Relaxed surfaces of Cr3Si4 (I4/mmm)

Miller indices refer to the conventional cell with roughly a = 3.0 Å, c = 17.7 Å. A slab's termination, or an adsorbate's site, needn't be the most stable one. Unless it was free, the lattice is the bulk crystal's, which may come from another functional.

A (110) slab (15 Cr and 20 Si atoms), relaxed in PBEsol:
35
Lattice="4.2646 0 0 -2.1323 8.8972 0 0 0 22.8093" pbc="T T F"
Si 0 2.602 7.013
Si 2.132 6.295 7.013
Si 2.132 1.241 7.084
Si 0 7.656 7.084
Cr 0 0 7.193
Cr 2.132 3.855 7.342
Cr 0 5.042 7.342
Si 0 1.227 9.221
Si 2.132 7.67 9.221
Cr 2.132 0 9.268
Si 2.132 2.537 9.283
Cr 0 3.739 9.304
Cr 2.132 5.158 9.304
Si 0 6.36 9.283
Cr 0 0 11.405
Si 2.132 1.215 11.405
Si 0 2.554 11.405
Cr 2.132 3.724 11.405
Cr 0 5.173 11.405
Si 2.132 6.343 11.405
Si 0 7.682 11.405
Cr 2.132 0 13.541
Si 2.132 2.537 13.526
Cr 0 3.739 13.505
Cr 2.132 5.158 13.505
Si 0 6.36 13.526
Si 0 1.227 13.588
Si 2.132 7.67 13.588
Cr 2.132 3.855 15.467
Cr 0 5.042 15.467
Cr 0 0 15.616
Si 2.132 1.241 15.726
Si 0 7.656 15.726
Si 0 2.602 15.796
Si 2.132 6.295 15.796

A (001) slab (6 Cr and 8 Si atoms), relaxed in PBEsol with the first 6 atoms held:
14
Lattice="3.0156 0 0 0 3.0156 0 0 0 30.713" pbc="T T F"
Cr 0 0 12.088
Cr 1.508 1.508 13.542
Si 0 0 14.676
Si 1.508 1.508 16.037
Cr 0 0 17.264
Si 1.508 1.508 18.49
Si 0 0 7.171
Cr 1.508 1.508 8.403
Si 0 0 9.596
Si 1.508 1.508 10.939
Si 0 0 19.861
Cr 1.508 1.508 20.999
Cr 0 0 22.459
Si 1.508 1.508 23.518

A (112) slab (30 Cr and 40 Si atoms), relaxed in PBEsol:
70
Lattice="4.2646 0 0 0 18.2984 0 0 0 24.648" pbc="T T F"
Cr 0 0.17 7.247
Si 2.132 1.25 7.406
Si 0 2.575 7.635
Si 2.132 10.411 7.617
Si 0 11.828 7.659
Cr 2.132 3.709 8.247
Cr 2.132 12.835 8.269
Cr 0 4.858 8.531
Si 2.132 6.136 8.463
Cr 0 14.049 8.536
Si 2.132 15.274 8.49
Si 0 16.598 8.781
Si 0 7.396 8.869
Cr 2.132 8.654 9.216
Cr 2.132 17.835 9.202
Si 0 9.802 9.313
Si 0 0.719 9.474
Si 2.132 1.973 9.828
Si 2.132 11.118 9.896
Cr 0 3.151 10.139
Cr 0 12.3 10.137
Cr 2.132 4.513 10.453
Cr 2.132 13.668 10.463
Si 0 5.685 10.725
Si 0 14.86 10.724
Si 2.132 16.127 10.941
Si 2.132 6.952 10.952
Cr 0 8.139 11.273
Cr 0 17.3 11.264
Si 2.132 0.179 11.55
Si 2.132 9.304 11.553
Si 0 10.614 11.844
Si 0 1.494 11.883
Cr 2.132 2.63 12.157
Cr 2.132 11.777 12.17
Cr 0 4.035 12.491
Cr 0 13.186 12.478
Si 2.132 5.17 12.765
Si 2.132 14.349 12.804
Si 0 6.485 13.098
Si 0 15.659 13.095
Cr 2.132 7.663 13.384
Cr 2.132 16.824 13.375
Si 0 8.836 13.707
Si 0 18.01 13.696
Si 2.132 0.98 13.923
Si 2.132 10.103 13.924
Cr 0 2.152 14.195
Cr 0 11.295 14.185
Cr 2.132 3.514 14.509
Cr 2.132 12.662 14.511
Si 0 4.691 14.82
Si 0 13.845 14.752
Si 2.132 5.945 15.174
Si 2.132 15.161 15.335
Cr 0 7.128 15.446
Cr 0 16.309 15.432
Si 2.132 17.567 15.779
Si 2.132 8.365 15.867
Cr 2.132 1.806 16.117
Cr 2.132 10.913 16.112
Si 0 0.528 16.185
Si 0 9.689 16.158
Cr 0 2.956 16.401
Cr 0 12.128 16.379
Si 2.132 4.089 17.013
Si 2.132 13.135 16.989
Si 0 14.552 17.031
Si 0 5.415 17.242
Cr 2.132 6.495 17.401
